Relaxed structures: P213 OsSi(110) on C2/c SrGa4O7(001)

2 cells of OsSi(110) on 1 of SrGa4O7(001), with [1-11] along [1-10]; the film is strained by +0.3% and −2.9% in the plane and +1.5% along its normal. The learned potential PET-MAD placed the film on the substrate, for up to three pairs of terminations. DFT then relaxed up to 6 Å on each side of the interface, with the rest of the substrate held and the rest of the film rigid, and the same atoms of each slab alone.

The interface (28 Ga, 49 O, 56 Os, 56 Si and 7 Sr atoms), relaxed in r2SCAN+rVV10:
196
Lattice="8.1554 0 0 2.9508 7.6028 0 0 0 56" pbc="T T F"
O 0.523 1.129 6.834
O 6.069 3.232 7.053
O 4.337 5.759 7.137
O 9.598 6.883 7.416
Ga 3.28 7.075 7.582
Sr 5.221 1.294 7.665
Ga 1.445 2.208 7.811
Ga 5.489 4.641 7.916
Ga 8.845 5.499 8.226
O 9.634 3.9 8.292
O 7.049 5.666 8.574
O 2.806 1.517 8.843
O 4.863 4.146 9.639
O 3.468 7.36 9.552
O 6.196 1.445 9.926
Ga 2.104 0.477 10.21
O 9.13 5.996 10.21
Ga 7.239 5.741 10.429
Ga 7.1 0.005 10.499
Sr 2.636 3.819 10.498
Ga 5.755 3.009 10.735
O 6.227 7.035 11.117
O 7.158 4.127 11.349
O 1.694 1.714 11.531
O 4.652 2.656 12.164
O 7.431 0.219 12.357
O 3.005 4.928 12.641
Ga 0.603 1.399 12.951
Sr 3.845 0.538 13.223
Ga 7.419 4.404 13.187
O 8.235 6.038 13.223
Ga 10.054 6.207 13.258
Ga 4.214 3.872 13.494
O 8.211 2.909 13.805
O 5.795 4.682 14.088
O 1.578 0.551 14.282
O 3.522 2.94 14.91
O 10.411 6.412 15.104
O 5.044 0.582 15.387
Ga 3.836 7.222 15.698
Ga 6.152 4.886 15.933
Sr 1.255 2.953 15.969
O 7.971 5.056 15.969
Ga 8.787 6.69 16.004
Ga 4.497 2.092 16.24
O 5.045 6.165 16.551
O 5.824 3.272 16.834
O 0.447 0.835 17.028
O 3.377 1.783 17.656
O 9.107 6.949 17.85
O 1.73 4.056 18.133
Ga 7.483 0.527 18.444
Ga 6.144 3.531 18.679
O 6.96 5.165 18.715
Sr 5.521 7.268 18.715
Ga 8.779 5.335 18.75
Ga 2.939 2.999 18.986
O 6.936 2.036 19.297
O 4.52 3.809 19.58
O 3.254 7.281 19.774
O 2.247 2.045 20.374
O 9.156 5.529 20.611
O 6.748 7.293 20.981
Ga 2.61 6.287 21.141
O 6.75 4.105 21.335
Ga 4.945 3.969 21.412
Sr 8.115 2.059 21.549
Ga 7.506 5.736 21.523
Ga 3.259 1.266 21.704
O 4.077 5.482 21.808
O 4.478 2.477 22.402
O 10.416 7.4 22.61
O 2.03 1.157 23.076
O 7.787 5.94 23.368
Ga 9.154 7.053 23.843
O 8.338 3.118 23.89
Sr 4.495 6.492 23.878
O 2.96 4.22 24.125
O 5.689 4.305 24.159
Ga 4.537 2.908 24.307
Ga 1.813 2.474 24.365
O 5.474 1.041 24.474
Ga 7.424 4.503 24.692
O 9.912 6.015 25.285
Si 2.731 4.668 25.752
Si 5.031 0.889 26.091
Os 3.006 2.357 26.577
Si 8.724 2.355 26.831
Os 8.41 6.198 26.755
Si 6.1 6.276 26.776
Os 7.082 3.976 27.54
Os 4.304 4.9 27.495
Os 1.494 0.177 27.567
Os 6.868 1.056 27.644
Si 5.084 2.702 28.054
Si 10.636 6.468 28.182
Os 4.193 0.473 28.444
Os 1.66 4.22 28.362
Si 2.338 1.855 28.974
Si 7.934 5.576 29.031
Si 7.646 2.651 29.458
Si 5.055 6.461 29.458
Os 5.637 4.189 30.02
Os 8.246 0.379 30.08
Si 5.895 0.453 30.076
Si 3.291 4.204 30.056
Os 4.165 1.876 30.94
Os 1.427 2.793 30.94
Os 9.731 5.661 30.92
Os 6.994 6.6 30.93
Si 2.221 0.681 31.765
Os 6.886 2.29 31.79
Si 7.774 4.482 31.765
Os 4.284 6.091 31.79
Si 4.977 3.613 32.339
Si 10.53 7.414 32.339
Si 4.883 0.758 32.905
Si 2.281 4.559 32.905
Os 2.825 2.3 33.45
Os 8.378 6.101 33.45
Si 8.615 2.267 33.47
Si 6.013 6.068 33.47
Os 6.826 0.872 34.33
Os 6.947 3.745 34.318
Os 4.224 4.674 34.33
Os 4.345 7.547 34.318
Os 4.11 0.389 35.195
Si 4.997 2.582 35.17
Os 9.663 4.19 35.195
Si 10.55 6.383 35.17
Si 2.2 1.712 35.744
Si 7.753 5.513 35.744
Si 7.659 2.658 36.31
Si 5.057 6.46 36.31
Si 5.838 0.366 36.876
Os 8.204 0.399 36.856
Si 3.236 4.168 36.876
Os 5.601 4.2 36.856
Os 4.171 1.844 37.723
Os 1.447 2.773 37.736
Os 9.724 5.646 37.723
Os 7 6.574 37.736
Si 2.221 0.681 38.576
Os 6.886 2.29 38.601
Si 7.774 4.482 38.576
Os 4.284 6.091 38.601
Si 4.977 3.613 39.15
Si 10.53 7.414 39.15
Si 4.883 0.758 39.716
Si 2.281 4.559 39.716
Os 2.825 2.3 40.261
Si 8.615 2.267 40.282
Si 6.013 6.068 40.282
Os 8.378 6.101 40.261
Os 6.826 0.872 41.142
Os 6.947 3.745 41.129
Os 4.224 4.674 41.142
Os 4.345 7.547 41.129
Os 4.11 0.389 42.007
Si 4.997 2.582 41.982
Os 9.663 4.19 42.007
Si 10.55 6.383 41.982
Si 2.2 1.712 42.556
Si 7.753 5.513 42.556
Si 7.659 2.658 43.122
Si 5.057 6.46 43.122
Si 5.838 0.366 43.687
Os 8.204 0.399 43.667
Si 3.236 4.168 43.687
Os 5.601 4.2 43.667
Os 4.154 1.862 44.503
Os 1.422 2.781 44.529
Os 9.707 5.663 44.503
Os 6.975 6.583 44.529
Si 2.161 0.65 45.338
Si 7.714 4.452 45.338
Os 6.882 2.257 45.4
Os 4.28 6.058 45.4
Si 4.977 3.633 45.972
Si 10.53 7.435 45.972
Si 4.742 0.684 46.477
Si 2.14 4.486 46.477
Os 2.775 2.246 46.984
Os 8.328 6.048 46.984
Si 8.496 2.216 47.285
Si 5.894 6.018 47.285
Os 6.617 0.822 47.923
Os 6.765 3.754 47.893
Os 4.014 4.623 47.923
Os 4.163 7.556 47.893
Os 3.972 0.249 48.724
Si 4.881 2.477 48.656
Os 9.525 4.051 48.724
Si 10.434 6.278 48.656
Si 2.114 1.712 49.262
Si 7.667 5.514 49.262

The strained slab of P213 OsSi(110) alone (56 Os and 56 Si atoms), relaxed in r2SCAN+rVV10:
112
Lattice="8.1554 0 0 2.9508 7.6028 0 0 0 38.4" pbc="T T F"
Si 5.129 1.031 7.613
Si 2.527 4.832 7.613
Si 8.973 2.571 8.14
Si 6.37 6.373 8.14
Os 3.194 2.535 8.222
Os 8.747 6.336 8.222
Os 1.74 0.332 9.009
Os 7.143 1.255 9.019
Os 7.293 4.134 9.009
Os 4.54 5.056 9.019
Si 5.308 2.837 9.546
Si 2.706 6.639 9.546
Os 4.439 0.61 9.944
Os 1.837 4.412 9.944
Si 2.573 2.012 10.455
Si 8.126 5.814 10.456
Si 7.895 2.829 10.902
Si 5.292 6.63 10.902
Os 0.298 0.542 11.486
Os 5.852 4.344 11.486
Si 6.109 0.585 11.585
Si 3.507 4.386 11.585
Os 4.376 2.04 12.415
Os 1.64 2.948 12.429
Os 9.93 5.841 12.415
Os 7.193 6.749 12.429
Si 2.431 0.841 13.237
Si 7.984 4.642 13.237
Os 7.097 2.449 13.261
Os 4.495 6.251 13.261
Si 5.187 3.772 13.81
Si 10.74 7.574 13.81
Si 5.093 0.917 14.376
Si 2.491 4.719 14.376
Si 8.825 2.427 14.942
Os 3.035 2.459 14.922
Si 6.223 6.228 14.942
Os 8.588 6.261 14.922
Os 1.605 0.103 15.789
Os 7.037 1.032 15.802
Os 7.158 3.905 15.789
Os 4.434 4.833 15.802
Si 5.208 2.741 16.642
Si 2.606 6.543 16.642
Os 4.32 0.549 16.667
Os 1.718 4.35 16.667
Si 2.411 1.872 17.216
Si 7.964 5.673 17.216
Si 7.87 2.818 17.782
Si 5.268 6.619 17.782
Si 6.049 0.526 18.348
Os 0.259 0.559 18.328
Si 3.446 4.327 18.348
Os 5.812 4.36 18.328
Os 4.381 2.004 19.195
Os 1.658 2.933 19.208
Os 9.934 5.805 19.195
Os 7.211 6.734 19.208
Si 2.431 0.841 20.048
Si 7.984 4.642 20.048
Os 7.097 2.449 20.073
Os 4.495 6.251 20.073
Si 5.187 3.772 20.622
Si 10.74 7.574 20.622
Si 5.093 0.917 21.188
Si 2.491 4.719 21.188
Os 3.035 2.459 21.733
Os 8.588 6.261 21.733
Si 8.825 2.427 21.753
Si 6.223 6.228 21.753
Os 1.605 0.103 22.601
Os 7.037 1.032 22.614
Os 7.158 3.905 22.601
Os 4.434 4.833 22.614
Os 4.32 0.549 23.479
Si 5.208 2.741 23.454
Os 1.718 4.35 23.479
Si 2.606 6.543 23.454
Si 2.411 1.872 24.028
Si 7.964 5.673 24.028
Si 7.87 2.818 24.594
Si 5.268 6.619 24.594
Os 0.259 0.559 25.139
Os 5.812 4.36 25.139
Si 6.049 0.526 25.159
Si 3.446 4.327 25.159
Os 4.364 2.022 25.975
Os 1.632 2.941 26.001
Os 9.918 5.823 25.975
Os 7.185 6.742 26.001
Si 2.371 0.81 26.81
Si 7.924 4.611 26.81
Os 7.093 2.416 26.871
Os 4.49 6.218 26.871
Si 5.187 3.793 27.444
Si 10.74 7.594 27.444
Si 4.953 0.844 27.948
Si 2.35 4.645 27.948
Os 2.985 2.406 28.456
Os 8.538 6.207 28.456
Si 8.706 2.376 28.756
Si 6.104 6.177 28.756
Os 1.423 0.113 29.365
Os 6.827 0.981 29.395
Os 6.976 3.914 29.365
Os 4.225 4.783 29.395
Si 5.091 2.636 30.128
Si 10.644 6.438 30.128
Os 4.182 0.409 30.195
Os 9.735 4.21 30.195
Si 2.324 1.872 30.734
Si 7.877 5.673 30.734
